Relaxed structures from a DFT study of N2H4 adsorbed on bare Cu(111)

They can include metastable forms and reference structures, such as a clean host or a free molecule. Learned potentials proposed many of the starting structures, and made any amorphous part.

A slab (Cu64H4N2), relaxed in r2SCAN+rVV10 with the first 32 atoms held:
70
Lattice="10.07 0 0 -5.035 8.7209 0 0 0 23" pbc="T T F"
Cu 0 1.454 5
Cu 2.518 1.454 5
Cu 5.035 1.454 5
Cu 7.553 1.454 5
Cu -1.259 3.634 5
Cu 1.259 3.634 5
Cu 3.776 3.634 5
Cu 6.294 3.634 5
Cu -2.518 5.814 5
Cu 0 5.814 5
Cu 2.518 5.814 5
Cu 5.035 5.814 5
Cu -3.776 7.994 5
Cu -1.259 7.994 5
Cu 1.259 7.994 5
Cu 3.776 7.994 5
Cu 1.259 0.727 7.056
Cu 3.776 0.727 7.056
Cu 6.294 0.727 7.056
Cu 8.811 0.727 7.056
Cu 0 2.907 7.056
Cu 2.518 2.907 7.056
Cu 5.035 2.907 7.056
Cu 7.553 2.907 7.056
Cu -1.259 5.087 7.056
Cu 1.259 5.087 7.056
Cu 3.776 5.087 7.056
Cu 6.294 5.087 7.056
Cu -2.518 7.267 7.056
Cu 0 7.267 7.056
Cu 2.518 7.267 7.056
Cu 5.035 7.267 7.056
Cu 2.478 0.021 9.088
Cu 5 0.021 9.091
Cu 7.519 0.021 9.092
Cu 10.034 0.021 9.097
Cu 1.222 2.2 9.091
Cu 3.74 2.2 9.098
Cu 6.258 2.201 9.1
Cu 8.777 2.197 9.091
Cu -0.037 4.401 9.125
Cu 2.482 4.381 9.092
Cu 4.999 4.382 9.098
Cu 7.516 4.381 9.091
Cu -1.277 6.551 9.129
Cu 1.206 6.553 9.124
Cu 3.74 6.563 9.091
Cu 6.256 6.565 9.088
Cu -0.045 1.478 11.13
Cu 2.47 1.479 11.134
Cu 4.989 1.484 11.135
Cu 7.508 1.479 11.137
Cu -1.319 3.639 11.103
Cu 1.228 3.64 11.107
Cu 3.735 3.658 11.131
Cu 6.245 3.659 11.134
Cu -2.591 5.837 11.103
Cu 2.497 5.837 11.11
Cu 4.989 5.842 11.133
Cu -3.822 8.021 11.126
Cu -1.313 8.047 11.104
Cu 1.222 8.043 11.105
Cu 3.733 8.021 11.129
Cu -0.037 5.839 11.286
N -0.051 5.849 13.349
H 0.443 5.034 13.707
H -1.86 5.094 13.676
H 0.476 6.646 13.697
H -1.816 6.696 13.686
N -1.331 5.879 14.062

A slab (Cu64H4N2), relaxed in rev-vdW-DF2 with the first 32 atoms held:
70
Lattice="10.204 0 0 -5.102 8.8369 0 0 0 23.3059" pbc="T T F"
Cu 0 1.473 5.066
Cu 2.551 1.473 5.066
Cu 5.102 1.473 5.066
Cu 7.653 1.473 5.066
Cu -1.276 3.682 5.066
Cu 1.276 3.682 5.066
Cu 3.826 3.682 5.066
Cu 6.378 3.682 5.066
Cu -2.551 5.891 5.066
Cu 0 5.891 5.066
Cu 2.551 5.891 5.066
Cu 5.102 5.891 5.066
Cu -3.826 8.1 5.066
Cu -1.276 8.1 5.066
Cu 1.276 8.1 5.066
Cu 3.826 8.1 5.066
Cu 1.276 0.737 7.15
Cu 3.826 0.737 7.15
Cu 6.378 0.737 7.15
Cu 8.928 0.737 7.15
Cu 0 2.946 7.15
Cu 2.551 2.946 7.15
Cu 5.102 2.946 7.15
Cu 7.653 2.946 7.15
Cu -1.276 5.155 7.15
Cu 1.276 5.155 7.15
Cu 3.826 5.155 7.15
Cu 6.378 5.155 7.15
Cu -2.551 7.364 7.15
Cu 0 7.364 7.15
Cu 2.552 7.364 7.15
Cu 5.102 7.364 7.15
Cu 2.517 0.018 9.218
Cu 5.069 0.011 9.198
Cu 7.619 0.036 9.239
Cu 10.171 0.017 9.215
Cu 1.241 2.23 9.211
Cu 3.785 2.234 9.197
Cu 8.882 2.217 9.23
Cu -0.022 4.444 9.191
Cu 2.52 4.441 9.21
Cu 5.082 4.427 9.243
Cu 7.603 4.429 9.231
Cu -1.306 6.644 9.21
Cu 1.246 6.644 9.208
Cu 3.792 6.645 9.207
Cu 6.341 6.645 9.213
Cu 6.356 2.235 9.262
Cu 5 1.465 11.208
Cu -1.265 3.727 11.205
Cu -0.018 1.491 11.27
Cu 2.499 1.493 11.286
Cu 1.24 3.707 11.281
Cu 3.76 3.699 11.269
Cu -2.585 5.931 11.257
Cu -0.037 5.915 11.282
Cu 2.509 5.914 11.278
Cu 5.051 5.931 11.276
Cu -3.867 8.121 11.285
Cu -1.323 8.115 11.286
Cu 1.22 8.104 11.254
Cu 3.797 8.105 11.274
Cu 7.645 1.467 11.369
Cu 6.304 3.729 11.371
N 7.151 1.887 13.445
H 6.276 1.351 13.516
N 6.799 3.297 13.451
H 7.674 3.832 13.521
H 7.757 1.636 14.238
H 6.198 3.542 14.25

A slab (Cu64H4N2), relaxed in vdW-DF2 with the first 32 atoms held:
70
Lattice="10.6168 0 0 -5.3084 9.1944 0 0 0 24.2489" pbc="T T F"
Cu 0 1.533 5.271
Cu 2.655 1.533 5.271
Cu 5.308 1.533 5.271
Cu 7.963 1.533 5.271
Cu -1.327 3.831 5.271
Cu 1.327 3.831 5.271
Cu 3.981 3.831 5.271
Cu 6.636 3.831 5.271
Cu -2.655 6.13 5.271
Cu 0 6.13 5.271
Cu 2.655 6.13 5.271
Cu 5.308 6.13 5.271
Cu -3.981 8.428 5.271
Cu -1.327 8.428 5.271
Cu 1.327 8.428 5.271
Cu 3.981 8.428 5.271
Cu 1.327 0.766 7.439
Cu 3.981 0.766 7.439
Cu 6.636 0.766 7.439
Cu 9.289 0.766 7.439
Cu 0 3.065 7.439
Cu 2.655 3.065 7.439
Cu 5.308 3.065 7.439
Cu 7.963 3.065 7.439
Cu -1.327 5.363 7.439
Cu 1.327 5.363 7.439
Cu 3.981 5.363 7.439
Cu 6.636 5.363 7.439
Cu -2.655 7.662 7.439
Cu 0 7.662 7.439
Cu 2.655 7.662 7.439
Cu 5.308 7.662 7.439
Cu 2.628 0.013 9.588
Cu 5.286 0.005 9.565
Cu 7.937 0.034 9.614
Cu 10.593 0.012 9.584
Cu 1.3 2.315 9.58
Cu 3.948 2.32 9.564
Cu 6.624 2.321 9.646
Cu 9.251 2.301 9.605
Cu -0.011 4.618 9.557
Cu 2.632 4.617 9.58
Cu 5.297 4.601 9.615
Cu 7.92 4.601 9.607
Cu -1.349 6.908 9.579
Cu 1.308 6.908 9.577
Cu 3.956 6.91 9.575
Cu 6.608 6.91 9.582
Cu 0.001 1.542 11.733
Cu 5.21 1.511 11.663
Cu 1.31 3.849 11.746
Cu 3.925 3.841 11.732
Cu -1.29 3.872 11.66
Cu -0.019 6.147 11.742
Cu 2.628 6.144 11.743
Cu -2.672 6.165 11.717
Cu 5.27 6.165 11.74
Cu -4.007 8.441 11.75
Cu -1.361 8.433 11.746
Cu 1.286 8.423 11.717
Cu 3.969 8.422 11.74
Cu 2.614 1.544 11.75
Cu 7.982 1.508 11.83
Cu 6.564 3.884 11.831
H 6.541 1.481 14.118
N 7.429 1.984 14.082
N 7.101 3.425 14.075
H 7.987 3.928 14.125
H 7.973 1.728 14.91
H 6.541 3.685 14.892

A slab (Cu64H4N2), relaxed in RPBE with the first 32 atoms held:
70
Lattice="10.3882 0 0 -5.1941 8.9965 0 0 0 23.7268" pbc="T T F"
Cu 0 1.5 5.158
Cu 2.598 1.5 5.158
Cu 5.194 1.5 5.158
Cu 7.792 1.5 5.158
Cu -1.299 3.749 5.158
Cu 1.299 3.749 5.158
Cu 3.895 3.749 5.158
Cu 6.493 3.749 5.158
Cu -2.598 5.998 5.158
Cu 0 5.998 5.158
Cu 2.598 5.998 5.158
Cu 5.194 5.998 5.158
Cu -3.895 8.247 5.158
Cu -1.299 8.247 5.158
Cu 1.299 8.247 5.158
Cu 3.895 8.247 5.158
Cu 1.299 0.75 7.279
Cu 3.895 0.75 7.279
Cu 6.493 0.75 7.279
Cu 9.089 0.75 7.279
Cu 0 2.999 7.279
Cu 2.598 2.999 7.279
Cu 5.194 2.999 7.279
Cu 7.792 2.999 7.279
Cu -1.299 5.248 7.279
Cu 1.299 5.248 7.279
Cu 3.895 5.248 7.279
Cu 6.493 5.248 7.279
Cu -2.598 7.497 7.279
Cu 0 7.497 7.279
Cu 2.598 7.497 7.279
Cu 5.194 7.497 7.279
Cu 2.561 0.019 9.38
Cu 5.159 0.012 9.361
Cu 7.755 0.039 9.404
Cu 10.354 0.018 9.377
Cu 1.262 2.271 9.373
Cu 3.853 2.274 9.36
Cu 6.47 2.277 9.43
Cu 9.041 2.259 9.395
Cu -0.026 4.524 9.356
Cu 2.564 4.522 9.372
Cu 5.173 4.508 9.407
Cu 7.738 4.51 9.396
Cu -1.332 6.766 9.373
Cu 1.267 6.766 9.371
Cu 3.859 6.767 9.37
Cu 6.455 6.767 9.375
Cu 5.094 1.494 11.406
Cu -1.295 3.795 11.405
Cu -0.023 1.52 11.463
Cu 2.543 1.522 11.477
Cu 1.26 3.776 11.472
Cu 3.828 3.768 11.461
Cu -2.635 6.04 11.453
Cu -0.04 6.024 11.474
Cu 2.553 6.023 11.471
Cu 5.141 6.039 11.468
Cu -3.938 8.27 11.477
Cu -1.348 8.264 11.478
Cu 1.242 8.256 11.452
Cu 3.861 8.257 11.469
Cu 7.777 1.501 11.579
Cu 6.421 3.795 11.582
H 6.379 1.427 13.834
N 7.255 1.957 13.816
N 6.901 3.369 13.797
H 7.774 3.9 13.848
H 6.32 3.633 14.603
H 7.795 1.708 14.654
